Relaxed surfaces of WSc3Ti4N8 (I4/mmm)

Miller indices refer to the conventional cell with roughly a = 6.1 Å, c = 8.7 Å. A slab's termination, or an adsorbate's site, needn't be the most stable one. Unless it was free, the lattice is the bulk crystal's, which may come from another functional.

A (110) slab (16 N, 6 Sc, 8 Ti and 2 W atoms), relaxed in RPBE with the first 16 atoms held:
32
Lattice="6.1824 0 0 -0.0038 6.1824 0 0 0 21.4871" pbc="T T F"
N 4.581 1.6 6.101
N 1.597 4.582 6.101
Sc 0 0 6.207
N 1.574 1.575 6.164
N 4.605 4.608 6.164
Ti 3.091 0 6.355
Ti -0.002 3.091 6.355
W 3.089 3.091 6.38
N 0 0 8.414
N 3.091 0 8.386
Ti 1.545 1.546 8.386
Sc 4.636 1.546 8.386
N -0.002 3.091 8.386
N 3.089 3.091 8.359
Sc 1.543 4.637 8.386
Ti 4.634 4.637 8.386
Ti 3.091 0 10.532
Ti -0.002 3.091 10.532
Sc 3.089 3.091 10.545
W 0 0 10.625
N 1.531 1.532 10.562
N 4.654 1.527 10.617
N 1.525 4.655 10.617
N 4.648 4.651 10.562
Ti 1.483 1.484 12.558
Ti 4.696 4.699 12.558
N 3.091 0 12.701
N -0.002 3.091 12.701
N 0 0 12.838
Sc 4.605 1.577 12.782
N 3.089 3.091 12.794
Sc 1.574 4.606 12.782

A (110) slab (16 N, 6 Sc, 8 Ti and 2 W atoms), relaxed in RPBE with the first 16 atoms held:
32
Lattice="6.1824 0 0 -0.0038 6.1824 0 0 0 21.4871" pbc="T T F"
N 0 0 6.166
Sc 4.611 1.57 6.218
N 3.089 3.091 6.189
Sc 1.568 4.612 6.218
N 3.091 0 6.278
N -0.002 3.091 6.278
Ti 1.484 1.485 6.421
Ti 4.694 4.697 6.421
W 0 0 8.414
Ti 3.091 0 8.414
N 1.532 1.533 8.414
N 4.655 1.526 8.414
Ti -0.002 3.091 8.414
Sc 3.089 3.091 8.414
N 4.647 4.65 8.414
N 1.523 4.656 8.414
N 0 0 10.636
N 3.091 0 10.627
Sc 4.66 1.521 10.588
Ti 1.567 1.568 10.634
N -0.002 3.091 10.627
N 3.089 3.091 10.588
Ti 4.611 4.614 10.634
Sc 1.518 4.661 10.588
Ti 3.091 0 12.644
Ti -0.002 3.091 12.644
W 3.089 3.091 12.589
Sc 0 0 12.807
N 1.571 1.572 12.835
N 4.608 4.61 12.835
N 4.576 1.605 12.888
N 1.603 4.577 12.888

A (110) slab with CO added as an adsorbate (1 C, 16 N, 1 O, 6 Sc, 8 Ti and 2 W atoms), relaxed in RPBE with the first 16 atoms held:
34
Lattice="6.1824 0 0 -0.0038 6.1824 0 0 0 21.4871" pbc="T T F"
N 0 0 6.166
Sc 4.611 1.57 6.218
N 3.089 3.091 6.189
Sc 1.568 4.612 6.218
N 3.091 0 6.278
N -0.002 3.091 6.278
Ti 1.484 1.485 6.421
Ti 4.694 4.697 6.421
W 0 0 8.414
Ti 3.091 0 8.414
N 1.532 1.533 8.414
N 4.655 1.526 8.414
Ti -0.002 3.091 8.414
Sc 3.089 3.091 8.414
N 4.647 4.65 8.414
N 1.523 4.656 8.414
N 0 0 10.593
Sc 4.633 1.549 10.625
Ti 1.581 1.581 10.637
N 3.09 3.091 10.574
Sc 1.547 4.633 10.625
Ti 4.6 4.602 10.633
N 3.092 0 10.655
N -0.001 3.092 10.655
Ti 3.092 -0.001 12.668
Ti -0.002 3.092 12.668
Sc 0 0 12.784
N 1.544 1.543 12.756
N 4.631 1.55 12.838
W 3.089 3.089 12.817
N 1.548 4.632 12.837
N 4.636 4.636 12.755
C 3.079 3.09 14.82
O 3.065 3.09 15.993

A (110) slab with CO added as an adsorbate (1 C, 16 N, 1 O, 6 Sc, 8 Ti and 2 W atoms), relaxed in RPBE with the first 16 atoms held:
34
Lattice="6.1824 0 0 -0.0038 6.1824 0 0 0 21.4871" pbc="T T F"
N 4.581 1.6 6.101
N 1.597 4.582 6.101
Sc 0 0 6.207
N 1.574 1.575 6.164
N 4.605 4.608 6.164
Ti 3.091 0 6.355
Ti -0.002 3.091 6.355
W 3.089 3.091 6.38
N 0 0 8.414
N 3.091 0 8.386
Ti 1.545 1.546 8.386
Sc 4.636 1.546 8.386
N -0.002 3.091 8.386
N 3.089 3.091 8.359
Sc 1.543 4.637 8.386
Ti 4.634 4.637 8.386
N 4.598 4.602 10.526
N 1.494 1.495 10.577
N 4.678 1.536 10.63
Sc 3.083 3.085 10.553
Ti 6.132 3.222 10.589
N 1.532 4.678 10.63
Ti 3.218 6.134 10.588
W 6.095 6.098 10.643
Ti 1.521 1.521 12.533
N 3.073 0.033 12.676
N 0.032 3.073 12.675
Ti 4.721 4.726 12.685
N 0.052 0.051 12.774
Sc 4.611 1.591 12.803
N 3.025 3.027 12.771
Sc 1.588 4.611 12.804
C 4.807 4.812 14.813
O 4.921 4.929 15.964

A (110) slab (16 N, 6 Sc, 8 Ti and 2 W atoms), relaxed in RPBE with the first 16 atoms held:
32
Lattice="6.1824 0 0 -0.0038 6.1824 0 0 0 21.4871" pbc="T T F"
N 0 0 6.166
Sc 4.611 1.57 6.218
N 3.089 3.091 6.189
Sc 1.568 4.612 6.218
N 3.091 0 6.278
N -0.002 3.091 6.278
Ti 1.484 1.485 6.421
Ti 4.694 4.697 6.421
W 0 0 8.414
Ti 3.091 0 8.414
N 1.532 1.533 8.414
N 4.655 1.526 8.414
Ti -0.002 3.091 8.414
Sc 3.089 3.091 8.414
N 4.647 4.65 8.414
N 1.523 4.656 8.414
Ti 1.532 1.532 10.579
Sc 4.65 1.507 10.588
N 3.051 3.053 10.603
N 6.174 3.08 10.629
Sc 1.505 4.65 10.588
N 3.077 6.175 10.629
N 6.164 6.168 10.636
Ti 4.585 4.587 10.722
Ti 6.13 3.101 12.649
W 3.17 3.172 12.595
Ti 3.098 6.132 12.649
Sc 0.01 0.009 12.813
N 1.583 1.584 12.752
N 4.587 1.622 12.879
N 1.619 4.588 12.879
N 4.637 4.64 12.935
